Relaxed crystal structures

InAlAs2 (I-42d), relaxed in r2SCANh:
{"group": "I-42d", "cell": {"a": 5.876, "c": 11.702}, "sites": [["In", "4a", 0, 0, 0], ["Al", "4b", 0, 0, 0.5], ["As", "8d", 0.2757, 0.25, 0.125]]}

InAlTe3 (Cc), relaxed in r2SCANh:
{"group": "Cc", "cell": {"a": 7.522, "b": 13.068, "c": 7.531, "beta": 110.35}, "sites": [["In", "4a", 0, 0.4112, 0], ["Al", "4a", -0.029, 0.7508, 0.0013], ["Te", "4a", 0.3268, 0.0847, 0.1009], ["Te", "4a", 0.3855, 0.4123, 0.145], ["Te", "4a", 0.3507, 0.735, 0.123]]}

In2AlP3 (P3m1), relaxed in r2SCANh:
{"group": "P3m1", "cell": {"a": 4.066, "c": 9.967}, "sites": [["Al", "1a", 0, 0, 0], ["P", "1a", 0, 0, 0.2362], ["In", "1b", "1/3", "2/3", 0.3275], ["P", "1b", "1/3", "2/3", 0.582], ["In", "1c", "2/3", "1/3", 0.6736], ["P", "1c", "2/3", "1/3", 0.9304]]}

In2AlN3 (Cc), relaxed in r2SCANh:
{"group": "Cc", "cell": {"a": 5.825, "b": 10.158, "c": 5.79, "beta": 108.83}, "sites": [["Al", "4a", 0, 0.0791, 0], ["In", "4a", 0.0004, 0.4161, -0.0017], ["In", "4a", -0.002, 0.7568, -0.0018], ["N", "4a", 0.3426, 0.0855, 0.1081], ["N", "4a", 0.3931, 0.4339, 0.1494], ["N", "4a", 0.3835, 0.7326, 0.1078]]}

InGa2N3 (Cc), relaxed in r2SCANh:
{"group": "Cc", "cell": {"a": 5.685, "b": 9.889, "c": 5.664, "beta": 109.04}, "sites": [["In", "4a", 0, 0.087, 0], ["Ga", "4a", 0.001, 0.4173, -0.0016], ["Ga", "4a", -0.0015, 0.7455, -0.0021], ["N", "4a", 0.3989, 0.0815, 0.1326], ["N", "4a", 0.3593, 0.4035, 0.1037], ["N", "4a", 0.3636, 0.7645, 0.1303]]}

InAl2As3 (Cmc21), relaxed in r2SCANh:
{"group": "Cmc2_1", "cell": {"a": 12.271, "b": 7.087, "c": 6.729}, "sites": [["In", "4a", 0, 0.328, 0], ["Al", "8b", 0.1692, 0.8359, -0.0008], ["As", "4a", 0, 0.3152, 0.391], ["As", "8b", 0.1761, 0.8425, 0.3653]]}

In2Al3As5 (I-4m2), relaxed in r2SCANh:
{"group": "I-4m2", "cell": {"a": 4.121, "c": 29.215}, "sites": [["Al", "2a", 0, 0, 0], ["Al", "4e", 0, 0, 0.2027], ["In", "4e", 0, 0, 0.3986], ["As", "4f", 0, 0.5, 0.0464], ["As", "4f", 0, 0.5, 0.8437], ["As", "2c", 0, 0.5, 0.25]]}

InAl2As3 (P-4m2), relaxed in r2SCANh:
{"group": "P-4m2", "cell": {"a": 4.102, "c": 17.458}, "sites": [["In", "2g", 0, 0.5, 0.0914], ["Al", "2g", 0, 0.5, 0.7381], ["Al", "2g", 0, 0.5, 0.4206], ["As", "1a", 0, 0, 0], ["As", "2f", 0.5, 0.5, 0.1838], ["As", "2e", 0, 0, 0.3413], ["As", "1c", 0.5, 0.5, 0.5]]}

In2Al3As5 (Imm2), relaxed in r2SCANh:
{"group": "Imm2", "cell": {"a": 4.119, "b": 20.606, "c": 5.835}, "sites": [["Al", "2a", 0, 0, 0], ["Al", "4d", 0, 0.2009, 0.0034], ["In", "4d", 0, 0.3973, 0.0024], ["As", "4d", 0, 0.1001, 0.2273], ["As", "4d", 0, 0.2937, 0.2681], ["As", "2b", 0, 0.5, 0.2685]]}

InGa2N3 (Cc), relaxed in r2SCANh:
{"group": "Cc", "cell": {"a": 9.89, "b": 5.696, "c": 10.674, "beta": 90.01}, "sites": [["In", "4a", 0, 0.0021, 0], ["Ga", "4a", 0.3411, 0.0007, 0.001], ["Ga", "4a", 0.6705, 0.0031, 0.0011], ["In", "4a", 0.1747, 0.1658, 0.2501], ["Ga", "4a", 0.5049, 0.1574, 0.2514], ["Ga", "4a", 0.8328, 0.1689, 0.2517], ["N", "4a", 0.9906, 0.9864, 0.2024], ["N", "4a", 0.3509, 0.9861, 0.1839], ["N", "4a", 0.6705, 0.0201, 0.1841], ["N", "4a", 0.1834, 0.1739, 0.4487], ["N", "4a", 0.5057, 0.1392, 0.4349], ["N", "4a", 0.8227, 0.1797, 0.4358]]}

InGa2N3 (Cc), relaxed in r2SCANh:
{"group": "Cc", "cell": {"a": 9.887, "b": 5.714, "c": 6.241, "beta": 121.46}, "sites": [["In", "4a", 0, 0.0892, 0], ["Ga", "4a", 0.3352, 0.0787, 0.0011], ["Ga", "4a", 0.6672, 0.0832, 0.0131], ["N", "4a", 0.1445, 0.0983, 0.3983], ["N", "4a", 0.458, 0.0573, 0.3694], ["N", "4a", 0.7817, 0.0944, 0.3865]]}

In2Al3As5 (C2), relaxed in r2SCANh:
{"group": "C2", "cell": {"a": 13.035, "b": 5.836, "c": 9.214, "beta": 135.12}, "sites": [["Al", "2a", 0, 0, 0], ["In", "4c", 0.4038, -0.0013, 0.2035], ["Al", "4c", 0.7976, -0.0014, 0.4015], ["As", "4c", 0.1967, 0.2488, 0.1114], ["As", "4c", 0.6095, 0.264, 0.3032], ["As", "2b", 0, 0.2169, 0.5]]}

In2Al3As5 (Cmc21), relaxed in r2SCANh:
{"group": "Cmc2_1", "cell": {"a": 20.56, "b": 7.127, "c": 6.756}, "sites": [["Al", "4a", 0, 0.3383, 0], ["In", "8b", 0.103, 0.8284, 0.0008], ["Al", "8b", 0.201, 0.3352, -0.0021], ["As", "4a", 0, 0.3449, 0.3626], ["As", "8b", 0.1001, 0.8175, 0.3902], ["As", "8b", 0.207, 0.3445, 0.3635]]}
